Relaxed structures: Pnma BaCO3(101) on Fd-3m Si(100)

1 cell of BaCO3(101) on 4 of Si(100), with [010] along [001]; the film is strained by +2.0% and −0.4% in the plane and +0.6% along its normal. The learned potential PET-MAD placed the film on the substrate, for up to three pairs of terminations. DFT then relaxed up to 6 Å on each side of the interface, with the rest of the substrate held and the rest of the film rigid, and the same atoms of each slab alone.

The interface (16 Ba, 16 C, 8 H, 48 O and 68 Si atoms), relaxed in r2SCAN+rVV10:
156
Lattice="3.8403 3.8403 0 -7.6806 7.6806 0 0 0 57.6" pbc="T T F"
H -1.918 5.5 6.76
H 1.923 5.5 6.76
H -5.758 9.34 6.76
H -1.918 9.34 6.76
H -1.926 3.691 7.91
H 1.915 3.691 7.91
H -5.766 7.531 7.91
H -1.926 7.531 7.91
Si -1.92 2.223 8.134
Si 1.92 2.223 8.134
Si -5.761 6.063 8.134
Si -1.92 6.063 8.134
Si -0.001 1.896 9.425
Si -3.842 5.736 9.425
Si -0.001 5.736 9.425
Si -3.842 9.576 9.425
Si 0 3.818 10.781
Si -3.84 7.658 10.781
Si 0 7.658 10.781
Si -3.84 11.498 10.781
Si -1.921 3.842 12.137
Si 1.92 3.842 12.137
Si -5.761 7.683 12.137
Si -1.921 7.683 12.137
Si -1.92 1.92 13.492
Si 1.92 1.92 13.492
Si -5.76 5.76 13.492
Si -1.92 5.76 13.492
Si 0 1.92 14.85
Si -3.84 5.76 14.85
Si 0 5.76 14.85
Si -3.84 9.601 14.85
Si 0 0 16.207
Si -3.84 3.84 16.207
Si 0 3.84 16.207
Si -3.84 7.681 16.207
Si -1.92 3.84 17.565
Si 1.92 3.84 17.565
Si -5.76 7.681 17.565
Si -1.92 7.681 17.565
Si -1.92 1.92 18.923
Si 1.92 1.92 18.923
Si -5.76 5.76 18.923
Si -1.92 5.76 18.923
Si 0 1.92 20.28
Si -3.84 5.76 20.28
Si 0 5.76 20.28
Si -3.84 9.601 20.28
Si 0 0 21.638
Si -3.84 3.84 21.638
Si 0 3.84 21.638
Si -3.84 7.681 21.638
Si -1.92 3.84 22.996
Si 1.92 3.84 22.996
Si -5.76 7.681 22.996
Si -1.92 7.681 22.996
Si -1.92 1.92 24.354
Si 1.92 1.92 24.354
Si -5.76 5.76 24.354
Si -1.92 5.76 24.354
Si -3.84 9.602 25.641
Si 0.008 5.755 25.676
Si -0.014 1.909 25.779
Si -3.838 5.775 25.762
Si -0.006 3.903 27.101
Si 0.004 7.629 27.066
Si -3.816 7.781 27.067
Si -3.915 11.413 27.077
Si -5.78 7.65 28.342
Si -1.933 3.817 28.445
Si -1.875 7.789 28.474
Si 1.878 3.875 28.553
Si 0.939 1.834 29.511
Si -2.613 5.793 29.601
Si -5.013 5.876 29.708
Si -1.455 1.992 29.861
O -6.197 9.08 31.208
O -2.139 5.65 31.354
O -3.865 11.247 31.493
Ba -3.467 8.55 31.598
C -6.607 7.928 31.797
C -1.259 6.237 32.174
O -1.082 7.479 32.152
Ba 1.32 3.861 32.477
O -5.81 7.464 32.657
O -0.695 5.478 33.038
O -1.008 2.253 33.49
Ba -2.887 4.013 34.05
C -0.276 1.533 34.26
O -3.339 8.491 34.289
O 0.883 1.957 34.633
O 3.154 4.198 34.615
C -2.595 7.695 34.967
O -3 6.499 35.244
Ba -5.794 7.027 35.172
O -1.455 8.105 35.426
O 1.158 6.21 36.338
O -1.105 3.955 36.386
Ba 1.632 3.471 36.738
C -1.553 2.815 36.792
O -4.952 8.485 37.185
O -3.467 10.17 37.318
O -0.881 2.111 37.63
Ba -1.365 6.433 37.624
C -3.876 8.994 37.685
O -3.54 4.777 38.407
O -3.242 8.332 38.588
C -2.905 4.117 39.312
O 1.789 3.318 39.362
Ba -5.424 6.678 39.378
O 0.525 6.782 39.68
O -1.828 4.621 39.812
C 2.455 2.615 40.206
Ba -0.732 1.958 40.257
O -5.652 9.127 40.571
O -4.139 10.785 40.711
O -1.343 8.706 41.452
O -3.671 6.525 41.587
Ba -0.909 6.012 41.899
C -4.095 5.356 41.953
O 0.188 3.345 42.345
O 1.672 5.03 42.479
C 1.263 3.855 42.845
O -3.422 4.652 42.791
Ba -3.906 8.974 42.785
O -6.082 7.318 43.568
O 1.898 3.193 43.748
Ba -0.285 1.539 44.538
O -0.752 5.86 44.523
C -5.447 6.658 44.473
O -2.016 9.323 44.84
O -4.369 7.162 44.972
Ba -3.273 4.499 45.418
C -0.086 5.156 45.367
O -0.513 3.988 45.731
O 1 5.645 45.872
O -3.974 11.325 46.705
O -6.257 9.084 46.753
C -6.66 7.91 47.091
Ba -3.509 8.602 47.065
O -2.48 5.994 47.583
O -0.93 7.599 47.621
O -5.886 7.134 47.776
C -1.336 6.431 47.998
Ba 1.222 3.866 48.069
O -0.632 5.732 48.81
O -1.129 2.388 49.088
Ba -2.955 4.209 49.617
C -0.302 1.562 49.666
O -3.54 8.647 49.83
O 0.889 1.945 49.945
O 3.166 4.198 49.908
Ba -5.865 7.126 50.376
C -2.72 7.825 50.432
O -3.133 6.643 50.709
O -1.546 8.243 50.734

The strained slab of Pnma BaCO3(101) alone (16 Ba, 16 C and 48 O atoms), relaxed in r2SCAN+rVV10:
80
Lattice="3.8403 3.8403 0 -7.6806 7.6806 0 0 0 33.6" pbc="T T F"
O -6.163 9.041 7.17
O -3.915 11.287 7.165
C -6.577 7.861 7.456
Ba -3.429 8.552 7.483
O -2.496 6.049 7.93
O -0.938 7.641 7.973
O -5.752 7.038 8.053
C -1.311 6.439 8.231
Ba 1.329 3.8 8.255
O -0.496 5.626 8.843
O -0.983 2.274 9.064
Ba -2.843 4.135 9.822
C -0.282 1.574 9.879
O -3.417 8.548 10.086
O 0.872 1.999 10.279
O 3.138 4.254 10.27
Ba -5.794 7.078 10.807
C -2.645 7.772 10.775
O -3.049 6.596 11.112
O -1.491 8.196 11.164
O -1.07 3.977 12.1
O 1.183 6.236 12.063
C -1.528 2.84 12.507
Ba 1.657 3.496 12.454
O -4.926 8.51 12.9
O -3.442 10.195 13.034
O -0.856 2.136 13.345
Ba -1.34 6.458 13.34
C -3.851 9.02 13.4
O -3.515 4.802 14.122
O -3.216 8.357 14.303
C -2.88 4.142 15.028
O 1.815 3.344 15.078
Ba -5.399 6.703 15.093
O 0.55 6.807 15.395
O -1.803 4.646 15.527
C 2.48 2.64 15.921
Ba -0.707 1.983 15.972
O -5.627 9.152 16.286
O -4.114 10.81 16.426
O -1.318 8.731 17.168
O -3.645 6.55 17.302
Ba -0.884 6.037 17.614
C -4.069 5.381 17.668
O 0.213 3.371 18.06
O 1.698 5.056 18.194
O -3.397 4.678 18.506
Ba -3.881 8.999 18.5
C 1.289 3.88 18.561
O -6.056 7.343 19.283
O 1.923 3.218 19.463
O -0.726 5.885 20.238
C -5.421 6.683 20.188
Ba -0.259 1.564 20.253
O -1.991 9.348 20.555
O -4.344 7.187 20.687
Ba -3.248 4.524 21.133
C -0.061 5.181 21.082
O -0.487 4.013 21.446
O 1.026 5.67 21.587
O -3.948 11.35 22.42
O -6.231 9.109 22.468
C -6.635 7.936 22.806
Ba -3.484 8.627 22.78
O -2.454 6.02 23.298
O -0.904 7.625 23.336
O -5.861 7.159 23.491
C -1.31 6.456 23.713
Ba 1.248 3.891 23.784
O -0.606 5.757 24.525
O -1.104 2.413 24.803
Ba -2.93 4.234 25.332
C -0.277 1.587 25.382
O -3.515 8.673 25.546
O 3.192 4.224 25.624
O 0.914 1.97 25.66
Ba -5.839 7.152 26.091
C -2.695 7.851 26.147
O -3.107 6.668 26.424
O -1.52 8.268 26.449
